Relaxed structures: Pm-3m PdCu3(111) on P63/m Ca5P3O12F(0001)

3 cells of PdCu3(111) on 1 of Ca5P3O12F(0001), with [11-2] along [11-20]; the film is strained by +3.8% and +3.8% in the plane and −2.2% along its normal. The learned potential PET-MAD placed the film on the substrate, for up to three pairs of terminations. DFT then relaxed up to 6 Å on each side of the interface, with the rest of the substrate held and the rest of the film rigid, and the same atoms of each slab alone.

The interface (30 Ca, 54 Cu, 6 F, 72 O, 18 P and 18 Pd atoms), relaxed in r2SCAN+rVV10:
198
Lattice="9.3198 0 0 -4.6599 8.0712 0 0 0 46.08" pbc="T T F"
Ca -0.002 5.385 6.972
O 0.599 2.979 7.116
O -2.385 6.06 7.116
O 1.78 7.106 7.122
F 9.316 0.003 8.231
O 5.794 1.25 8.271
O 2.843 2.431 8.263
O 5.342 4.39 8.268
P 1.505 3.161 8.357
P -2.68 5.188 8.359
P 1.169 7.797 8.362
Ca 2.273 0.076 8.46
Ca 8.113 1.938 8.461
O -1.429 4.275 8.528
O 1.674 4.7 8.521
Ca 3.584 6.063 8.462
O -0.251 7.175 8.523
O 0.726 2.654 9.595
O -2.732 6.121 9.594
O 1.994 7.368 9.6
Ca 4.656 2.688 9.844
Ca 0.002 5.382 10.184
O 2.745 0.689 10.587
O 7.361 2.03 10.59
O 3.88 5.354 10.589
P 3.574 0.254 11.805
O 4.924 0.996 11.761
Ca 1.086 2.004 11.81
P 7.316 2.968 11.804
O 3.061 3.311 11.76
O 5.997 3.764 11.756
O -0.786 3.91 11.821
P 3.091 4.85 11.805
O 1.667 5.435 11.823
Ca -3.469 6.124 11.811
O -0.881 6.799 11.819
Ca 2.382 8.01 11.812
F -4.657 8.069 11.833
O 2.783 0.693 13.048
O 7.328 2.063 13.048
O 3.869 5.314 13.048
Ca 4.66 2.69 13.53
Ca 0 5.381 13.521
O 0.791 2.757 14.003
O -2.668 6.008 14.003
O 1.877 7.378 14.003
F 0 0 15.24
Ca 2.283 0.06 15.24
O 5.542 1.277 15.24
Ca 8.126 1.947 15.24
O 2.995 2.633 15.24
P 1.577 3.216 15.24
O 5.443 4.161 15.24
O -1.344 4.298 15.24
O 1.61 4.758 15.24
P -2.663 5.098 15.24
Ca 3.571 6.064 15.24
O -0.266 7.086 15.24
P 1.086 7.828 15.24
O 0.791 2.757 16.477
O -2.668 6.008 16.477
O 1.877 7.378 16.477
Ca 4.66 2.69 16.95
Ca 0 5.381 16.96
O 2.783 0.693 17.433
O 7.328 2.063 17.433
O 3.869 5.314 17.433
F 0 0 18.67
P 3.574 0.243 18.67
O 4.926 0.985 18.67
Ca 1.089 2.007 18.67
P 7.323 2.974 18.67
O 3.05 3.313 18.67
O 6.004 3.774 18.67
O -0.783 3.91 18.67
P 3.083 4.855 18.67
O 1.665 5.438 18.67
Ca -3.466 6.124 18.67
O -0.882 6.794 18.67
Ca 2.377 8.011 18.67
O 2.783 0.693 19.907
O 7.328 2.063 19.907
O 3.869 5.314 19.907
Ca 4.66 2.69 20.39
Ca 0 5.381 20.38
O 0.791 2.757 20.862
O -2.668 6.008 20.862
O 1.877 7.378 20.862
F 0 0.006 22.059
Ca 2.278 0.054 22.088
O 5.545 1.277 22.095
Ca 8.135 1.948 22.095
O 3 2.637 22.084
P 1.574 3.216 22.104
O 5.443 4.157 22.09
O 1.605 4.758 22.14
P -2.666 5.108 22.11
Ca 3.575 6.074 22.094
O -0.256 7.078 22.149
P 1.095 7.822 22.11
O -1.344 4.313 22.159
O 0.793 2.715 23.329
O -2.725 6.051 23.321
O 1.927 7.393 23.329
Ca 4.654 2.687 23.728
Ca 0.016 5.371 23.98
O 2.719 0.734 24.285
O 7.371 1.956 24.314
O 3.946 5.376 24.307
O 4.922 0.885 25.419
O 3.013 3.367 25.433
O 6.108 3.816 25.379
P 3.523 0.213 25.494
Ca 1.094 2.021 25.498
P 7.383 2.935 25.503
P 3.108 4.915 25.516
Ca -3.441 6.141 25.496
O -1.081 6.768 25.528
Ca 2.387 7.982 25.503
F 0.01 0.009 25.582
O -0.646 3.731 25.56
O 1.759 5.61 25.553
O 2.816 0.782 26.757
O 7.174 2.076 26.788
O 3.951 5.242 26.787
Ca 4.728 2.679 26.914
Cu 2.955 0.108 28.761
Cu 7.619 2.737 28.799
Cu 3.066 5.445 28.762
Pd 7.648 0.033 28.917
Cu 0.587 4.04 28.895
Pd -1.665 5.482 28.851
Cu 0.682 6.748 28.872
Cu 0.579 1.504 28.993
Pd 2.927 2.796 29.046
Cu 5.346 6.836 28.965
Cu 5.222 1.107 29.212
Cu 5.334 4.33 29.152
Pd 1.469 0.106 30.935
Pd 6.099 2.737 30.933
Cu -0.913 4.081 30.893
Pd 1.486 5.412 30.865
Cu 3.809 6.746 30.925
Cu -0.841 6.88 30.861
Cu 8.403 1.416 30.954
Cu 3.713 1.452 31.048
Cu 1.37 2.771 31.01
Cu 3.771 4.112 31.016
Cu -3.078 5.52 31.018
Cu 1.561 8.039 31.045
Cu -0.116 5.449 32.933
Pd 4.563 0.055 33.003
Cu 9.198 0.06 32.977
Cu 2.189 1.404 33.029
Cu 6.873 1.407 33.009
Pd -0.143 2.759 33.01
Cu 4.566 2.757 33.016
Cu 2.204 4.105 33.005
Cu 6.883 4.09 32.997
Pd 4.582 5.45 33.003
Cu 2.229 6.722 33.013
Cu -2.414 6.823 33.008
Cu 2.981 0.046 35.035
Pd 7.649 0.046 35.049
Cu 0.662 1.388 35.037
Cu 5.322 1.395 35.037
Pd 2.989 2.736 35.049
Cu 7.641 2.736 35.035
Cu 0.662 4.085 35.037
Cu 5.322 4.079 35.037
Pd -1.671 5.427 35.049
Cu 2.981 5.427 35.035
Cu 0.662 6.769 35.037
Cu 5.322 6.776 35.037
Pd 1.435 0.046 37.097
Cu 6.073 0.046 37.079
Cu 3.774 1.373 37.077
Cu 8.433 1.409 37.078
Cu 1.413 2.737 37.079
Pd 6.095 2.736 37.097
Cu -0.886 4.064 37.077
Cu 3.774 4.1 37.078
Pd 1.435 5.427 37.097
Cu 6.073 5.427 37.079
Cu -0.886 6.79 37.078
Cu 3.774 6.754 37.077
Pd 4.541 0.049 39.145
Cu 9.135 0.048 39.077
Cu 6.902 1.34 39.08
Cu 2.24 1.446 39.08
Pd -0.119 2.739 39.145
Cu 4.475 2.738 39.077
Cu 2.242 4.03 39.08
Cu 6.9 4.137 39.08
Cu -0.185 5.429 39.077
Pd 4.541 5.43 39.145
Cu -2.418 6.72 39.08
Cu 2.24 6.827 39.08

The slab of P63/m Ca5P3O12F(0001) alone (30 Ca, 6 F, 72 O and 18 P atoms), relaxed in r2SCAN+rVV10:
126
Lattice="9.3198 0 0 -4.6599 8.0712 0 0 0 33.6" pbc="T T F"
Ca -0.002 5.385 6.816
O 0.599 2.979 6.961
O -2.385 6.06 6.961
O 1.78 7.106 6.967
F 9.316 0.003 8.076
O 5.794 1.25 8.116
O 2.843 2.431 8.108
O 5.342 4.39 8.112
P 1.505 3.161 8.201
P -2.68 5.188 8.204
P 1.169 7.797 8.207
Ca 2.273 0.076 8.305
Ca 8.113 1.938 8.306
Ca 3.584 6.063 8.306
O -1.429 4.275 8.373
O 1.674 4.7 8.366
O -0.251 7.175 8.368
O 0.726 2.654 9.439
O -2.732 6.121 9.439
O 1.994 7.368 9.445
Ca 4.656 2.688 9.688
Ca 0.002 5.382 10.029
O 2.745 0.689 10.432
O 7.361 2.03 10.435
O 3.88 5.354 10.433
P 3.574 0.254 11.649
O 4.924 0.996 11.605
P 7.316 2.968 11.649
O 3.061 3.311 11.605
O 5.997 3.764 11.601
Ca 1.086 2.004 11.654
O -0.786 3.91 11.666
P 3.091 4.85 11.65
O 1.667 5.435 11.668
Ca -3.469 6.124 11.656
O -0.881 6.799 11.664
Ca 2.382 8.01 11.657
F -4.657 8.069 11.678
O 2.783 0.693 12.892
O 7.328 2.063 12.892
O 3.869 5.314 12.892
Ca 4.66 2.69 13.375
Ca 0 5.381 13.365
O 0.791 2.757 13.848
O -2.668 6.008 13.848
O 1.877 7.378 13.848
F 0 0 15.085
Ca 2.283 0.06 15.085
O 5.542 1.277 15.085
Ca 8.126 1.947 15.085
O 2.995 2.633 15.085
P 1.577 3.216 15.085
O 5.443 4.161 15.085
O -1.344 4.298 15.085
O 1.61 4.758 15.085
P -2.663 5.098 15.085
Ca 3.571 6.064 15.085
O -0.266 7.086 15.085
P 1.086 7.828 15.085
O 0.791 2.757 16.322
O -2.668 6.008 16.322
O 1.877 7.378 16.322
Ca 4.66 2.69 16.795
Ca 0 5.381 16.805
O 2.783 0.693 17.277
O 7.328 2.063 17.277
O 3.869 5.314 17.277
F 0 0 18.515
P 3.574 0.243 18.515
O 4.926 0.985 18.515
Ca 1.089 2.007 18.515
P 7.323 2.974 18.515
O 3.05 3.313 18.515
O 6.004 3.774 18.515
O -0.783 3.91 18.515
P 3.083 4.855 18.515
O 1.665 5.438 18.515
Ca -3.466 6.124 18.515
O -0.882 6.794 18.515
Ca 2.377 8.011 18.515
O 2.783 0.693 19.752
O 7.328 2.063 19.752
O 3.869 5.314 19.752
Ca 4.66 2.69 20.234
Ca 0 5.381 20.225
O 0.791 2.757 20.707
O -2.668 6.008 20.707
O 1.877 7.378 20.707
F -0.002 0.002 21.933
Ca 2.281 0.056 21.942
O 5.542 1.272 21.939
Ca 8.131 1.95 21.942
O 2.993 2.638 21.935
P 1.568 3.222 21.95
O 5.448 4.161 21.937
Ca 3.568 6.068 21.943
O -1.335 4.308 21.996
O 1.599 4.762 21.991
P -2.654 5.104 21.952
O -0.264 7.075 21.991
P 1.086 7.817 21.951
O 0.777 2.725 23.169
O -2.693 6.042 23.169
O 1.91 7.376 23.17
Ca 4.657 2.688 23.575
Ca 0.006 5.381 23.905
O 2.664 0.708 24.156
O 7.392 1.945 24.16
O 3.941 5.421 24.161
O 4.906 0.904 25.23
O 2.996 3.373 25.23
O 6.087 3.788 25.224
Ca 1.079 2.012 25.297
Ca -3.452 6.128 25.299
Ca 2.383 7.995 25.298
P 3.489 0.279 25.394
P 7.34 2.878 25.395
P 3.161 4.913 25.399
O -0.684 3.678 25.488
O 1.821 5.638 25.493
O -1.131 6.827 25.483
F -4.654 8.069 25.523
O 2.881 0.971 26.633
O 7.042 2.007 26.635
O 4.067 5.09 26.636
Ca 4.664 2.689 26.79

The strained slab of Pm-3m PdCu3(111) alone (54 Cu and 18 Pd atoms), relaxed in r2SCAN+rVV10:
72
Lattice="9.3198 0 0 -4.6599 8.0712 0 0 0 24" pbc="T T F"
Cu 3.083 0.066 6.938
Pd 7.684 0.07 6.875
Cu 5.318 1.354 6.939
Cu 0.669 1.462 6.939
Cu -1.563 2.757 6.938
Pd 3.026 2.759 6.876
Cu 0.667 4.052 6.938
Cu 5.318 4.161 6.94
Pd -1.636 5.447 6.875
Cu 3.083 5.449 6.938
Cu 5.324 6.741 6.94
Cu 0.663 6.846 6.939
Pd 1.471 0.066 8.923
Cu 6.151 0.067 8.94
Cu 3.788 1.43 8.941
Cu 8.451 1.394 8.942
Cu 1.493 2.758 8.94
Pd 6.133 2.758 8.914
Cu -0.87 4.123 8.941
Cu 3.789 4.084 8.942
Pd 1.472 5.448 8.923
Cu 6.15 5.447 8.941
Cu -0.871 6.773 8.941
Cu 3.788 6.814 8.941
Pd 4.577 0.068 10.967
Cu 9.238 0.068 10.98
Cu 2.246 1.409 10.98
Cu 6.904 1.419 10.978
Pd -0.08 2.758 10.967
Cu 4.582 2.758 10.977
Cu 2.246 4.106 10.979
Cu 6.904 4.096 10.978
Cu -0.082 5.449 10.98
Pd 4.577 5.448 10.967
Cu -2.415 6.795 10.979
Cu 2.245 6.792 10.98
Cu 3.015 0.067 13.014
Pd 7.683 0.067 13.028
Cu 0.696 1.409 13.016
Cu 5.356 1.416 13.016
Pd 3.023 2.757 13.028
Cu 7.675 2.757 13.014
Cu 0.696 4.106 13.016
Cu 5.356 4.099 13.016
Pd -1.637 5.448 13.028
Cu 3.015 5.447 13.014
Cu 0.696 6.79 13.016
Cu 5.356 6.796 13.016
Pd 1.469 0.067 15.076
Cu 6.107 0.067 15.058
Cu 3.809 1.394 15.056
Cu 8.468 1.43 15.057
Cu 1.447 2.757 15.058
Pd 6.129 2.757 15.076
Cu -0.851 4.085 15.056
Cu 3.808 4.12 15.057
Pd 1.469 5.448 15.076
Cu 6.107 5.448 15.058
Cu -0.852 6.811 15.057
Cu 3.809 6.775 15.056
Pd 4.576 0.07 17.125
Cu 9.169 0.069 17.056
Cu 6.936 1.36 17.059
Cu 2.275 1.467 17.059
Pd -0.084 2.76 17.125
Cu 4.509 2.759 17.056
Cu 2.277 4.051 17.059
Cu -2.385 4.157 17.059
Cu -0.151 5.449 17.056
Pd 4.576 5.45 17.125
Cu -2.383 6.741 17.059
Cu 2.275 6.848 17.059
